Relaxed point defects in HgAgCaScO4 (P2/m)

Each is one defect in a periodic cell, named by the atoms that it adds and removes. Nearby atoms may have rearranged, and its site needn't be the most stable one. Unless it was free, the lattice is the bulk crystal's, which may come from another functional.

Na in place of one Ca atom (Ag8Ca7Hg8NaO32Sc8, charge +1), relaxed in r2SCAN:
64
Lattice="-3.6755 6.6413 -6.1382 -3.6755 -6.6413 -6.1382 -11.8507 0 0.0902" pbc="T T T"
O -13.397 -0.032 -10.316
O -7.284 0.065 -10.323
O -16.554 -1.688 -10.168
O -10.688 -1.721 -10.24
O -16.475 1.675 -10.205
O -10.266 1.3 -9.764
Ca -8.5 -1.554 -9.304
Sc -5.571 -3.306 -9.154
Sc -11.701 -0.212 -9.223
Sc -5.525 0.037 -9.191
Ca -14.511 -1.714 -9.133
Ca -14.431 1.662 -9.126
Na -8.168 1.824 -9.105
Sc -11.43 3.373 -8.96
O -9.75 0.391 -8.637
O -9.608 -3.188 -8.053
O -12.348 -1.717 -8.062
O -6.447 -1.627 -8.144
O -12.324 1.585 -8.061
O -6.191 1.692 -8.085
O -15.571 -3.383 -8.036
O -15.523 -0.025 -8.004
O -15.463 3.374 -8.038
O -9.583 3.353 -8.007
Hg -10.031 0.398 -6.376
Ag -12.56 -5.022 -6.103
Hg -15.494 -3.33 -6.05
Hg -9.504 -3.256 -6.066
Ag -6.683 -1.697 -6.114
Hg -3.698 0.013 -6.102
Ag -6.57 1.686 -6.098
Ag -6.678 4.942 -6.118
Ag -12.606 4.992 -6.063
Ag -12.553 -1.65 -6.037
Ag -12.645 1.658 -6.042
Hg -15.518 3.34 -6.047
Hg -9.505 3.397 -6.035
Ag -6.336 -5.368 -5.929
O -9.604 0.004 -4.395
O -3.573 -3.241 -4.175
O -9.449 -3.418 -4.085
O -6.918 -1.775 -4.076
O -3.68 0.044 -4.111
O -6.889 1.665 -4.078
O -9.582 3.326 -4.056
O -3.716 3.344 -4.141
O -12.814 -1.614 -4.028
O -12.9 1.681 -4.022
Sc -7.765 -0.014 -3.173
Ca -10.7 -1.66 -3.118
Ca -4.784 -1.688 -3.063
Ca -10.753 1.629 -3.063
Sc -13.65 -3.31 -2.975
Sc -1.844 0.003 -3.023
Ca -4.792 1.694 -2.962
Sc -7.769 3.233 -2.985
O -2.683 -1.657 -1.985
O -8.638 -1.639 -1.973
O -5.996 -0.006 -2.01
O -8.642 1.567 -2.013
O -11.806 -0.031 -1.928
O -2.699 1.645 -1.871
Hg -6.098 -0.006 -0.036
Hg -11.728 0.018 0.063

Na in place of one Ca atom (Ag16Ca15Hg16NaO64Sc16, charge -1), relaxed in r2SCAN:
128
Lattice="0 13.2826 0 -11.8507 6.6413 0.0902 7.351 0 12.2764" pbc="T T T"
Hg -5.922 3.318 0.046
Hg -5.924 6.641 0.046
Hg -0.007 6.63 0.007
Ag -2.962 8.301 0.024
Hg -5.924 9.961 0.046
Hg -0.006 9.974 0.007
Hg -5.922 13.285 0.047
Ag -8.886 4.982 0.073
Hg -11.84 6.658 0.094
Hg -11.841 9.945 0.094
Ag -8.886 11.622 0.073
Ag -8.896 14.943 0.071
O 0.034 3.305 1.978
O -3.239 4.983 2.045
O -5.914 6.644 2.029
O -0.007 6.626 1.992
O -5.912 9.96 2.029
O -0.006 9.977 1.992
O -3.237 11.621 2.046
O -5.934 13.276 2.03
O 0.034 13.296 1.978
O -3.325 14.943 2.013
O -5.935 16.609 2.03
O -9.129 8.301 2.091
O -3.231 8.302 2.05
O -9.156 11.629 2.099
O -9.176 14.943 2.094
O -9.154 18.256 2.099
Sc 1.816 0.03 3.075
Na -1.124 1.66 3.094
Sc 1.816 3.29 3.075
Ca -1.125 4.909 3.091
Ca -7.05 4.981 3.137
Sc -4.08 6.631 3.114
Sc 1.83 6.63 3.069
Ca -7.043 8.302 3.145
Ca -1.125 8.301 3.092
Sc -4.079 9.973 3.115
Sc 1.831 9.972 3.069
Ca -7.05 11.622 3.137
Ca -1.125 11.695 3.093
Sc -4.065 13.313 3.108
Ca -7.058 14.943 3.128
Sc -4.066 16.573 3.109
O 0.987 4.982 4.138
O 0.982 8.302 4.134
O 0.989 11.62 4.138
O 1.073 1.66 4.169
O -2.284 3.308 4.205
O -4.946 4.989 4.175
O -8.166 6.636 4.244
O -2.243 6.626 4.191
O -4.924 8.302 4.179
O -8.167 9.968 4.244
O -2.243 9.977 4.192
O -4.945 11.615 4.175
O -8.188 13.285 4.245
O -2.284 13.298 4.205
O -4.971 14.943 4.183
O -8.187 16.601 4.245
Hg 3.672 0.003 6.137
Hg 3.672 3.318 6.137
Hg 3.674 6.642 6.138
Hg 3.675 9.962 6.138
Ag 0.738 1.66 6.17
Ag -5.214 4.98 6.201
Ag 0.715 4.977 6.162
Hg -2.243 6.629 6.176
Ag -5.203 8.301 6.203
Ag 0.713 8.302 6.159
Hg -2.242 9.974 6.177
Ag -5.214 11.623 6.201
Ag 0.716 11.626 6.162
Hg -2.259 13.3 6.179
Ag -5.229 14.943 6.208
Hg -2.26 16.586 6.179
O 3.681 3.322 8.124
O 3.682 6.642 8.124
O 3.682 9.96 8.124
O 3.682 13.281 8.124
O 0.443 4.982 8.193
O -2.241 6.64 8.163
O -5.483 8.302 8.229
O 0.444 8.301 8.189
O -2.24 9.962 8.163
O -5.484 11.626 8.232
O 0.443 11.621 8.193
O -2.24 13.285 8.172
O -5.485 14.943 8.241
O 0.438 14.943 8.199
O -2.24 16.601 8.172
O -5.483 18.259 8.233
Ca 2.551 1.66 9.23
Ca 2.551 4.98 9.23
Sc 5.514 6.64 9.209
Ca 2.551 8.302 9.23
Sc 5.514 9.963 9.209
Ca 2.551 11.623 9.23
Ca -3.375 4.981 9.275
Sc -6.334 6.642 9.296
Sc -0.412 6.64 9.251
Ca -3.376 8.302 9.271
Sc -6.334 9.961 9.296
Sc -0.412 9.963 9.251
Ca -3.375 11.622 9.275
Sc -0.414 13.283 9.253
Ca -3.373 14.943 9.278
Sc -0.414 16.603 9.253
O 4.665 1.66 10.26
O 1.42 3.322 10.336
O -1.266 4.985 10.317
O 4.659 4.982 10.267
O 1.419 6.642 10.336
O -1.264 8.301 10.309
O 4.657 8.302 10.271
O 1.419 9.961 10.336
O -1.266 11.619 10.317
O 4.659 11.621 10.267
O 1.42 13.282 10.336
O -1.266 14.943 10.321
O -4.509 6.644 10.378
O -4.509 9.96 10.378
O -4.509 13.282 10.387
O -4.508 16.604 10.387
Ag 4.386 4.977 12.297
Ag -1.52 8.301 12.342
Ag 4.387 11.626 12.297
Ag 4.363 14.943 12.289
